Computed properties of MoMn3S4 (P-43m)

MoMn3S4 was built from MoCu3Te4 (P-43m; itself a constructed crystal) by replacing Cu by Mn, then replacing Te by S.

How was it computed?
VASP relaxed the cell in r2SCAN, with PBE PAW potentials (S, Mn_pv, Mo_sv), a 500 eV cutoff, Gaussian smearing of 0.1 eV. A copy was also relaxed with the machine-learned potential MACE-MPA-0.

Computing times, on virtual CPUs of a shared Intel Xeon server
Method | k-points | One run
r2SCAN (VASP) | 7×7×7 | not given
MACE-MPA-0 | n/a | under 1 s on 1 CPU
PBEsol+DMFT (w2dynamics) | 8×8×8 | 12 min on 8 CPUs
One run is the wall time to compute the 8-atom cell from scratch, at fixed geometry with those k-points, plus any analysis of its bands, orbitals and charges, which differs between methods. DMFT's k-points and times are for primitive cells, which can have fewer atoms, and one run covers its bands and all the iterations of its loop.

r2SCAN tends to overstate a metal's moments. The formation energy's elemental references include antiferromagnetic fcc Mn and the S8 molecule. Bulk MoMn3S4 was computed with parallel spins. At its relaxed geometry under PBEsol, one antiparallel start ends about 35 meV per magnetic atom higher, and no other order was tried. That test may not hold for r2SCAN, which finds much larger moments.

Where are the atoms?
The crystal is cubic (P-43m). Its primitive cell in fractional coordinates:
a, b, c = 5.594, 5.594, 5.594 Å; α, β, γ = 90°, 90°, 90°
Mn 0 0.5 0.5
Mn 0.5 0 0.5
Mn 0.5 0.5 0
Mo 0.5 0.5 0.5
S 0.2562 0.2562 0.2562
S 0.2562 0.7438 0.7438
S 0.7438 0.7438 0.2562
S 0.7438 0.2562 0.7438

What does the calculation predict?
Property | Method and value
Formation energy (eV/atom) | MACE-MPA-0 gives −0.479
Volume per atom (Å³) | MACE-MPA-0 gives 20.32
Bulk modulus (GPa) | MACE-MPA-0 gives 23

The hybrid HSE06 in the program VASP has no result, as it failed a test of convergence. Dynamical mean-field theory (PBEsol+DMFT in w2dynamics; U = 6 eV and J = 0.76 eV on Mn d; U = 3.2 eV and J = 0.53 eV on Mo d; a static U of 3 eV on S p) describes the paramagnet at 600 K. Such results depend on U and J, and some true Mott insulators stay metals. The paramagnet is a bad metal, in which d electrons of Mn scatter too strongly to form quasiparticles, so it has no mass enhancement. It has unscreened d moments of up to 3.7 μB.

What is known of its stability?
At 0 K, MACE-MPA-0 finds a vibration that is very soft or unstable.